Relaxed crystal structures

Ti5N2 (C2/c), relaxed in LDA:
{"group": "C2/c", "cell": {"a": 13.024, "b": 4.901, "c": 5.65, "beta": 104.14}, "sites": [["Ti", "4e", 0, 0.0681, 0.25], ["Ti", "8f", 0.1006, 0.4407, 0.9793], ["Ti", "8f", 0.2065, 0.0655, 0.6341], ["N", "8f", 0.1482, 0.2417, 0.3025]]}
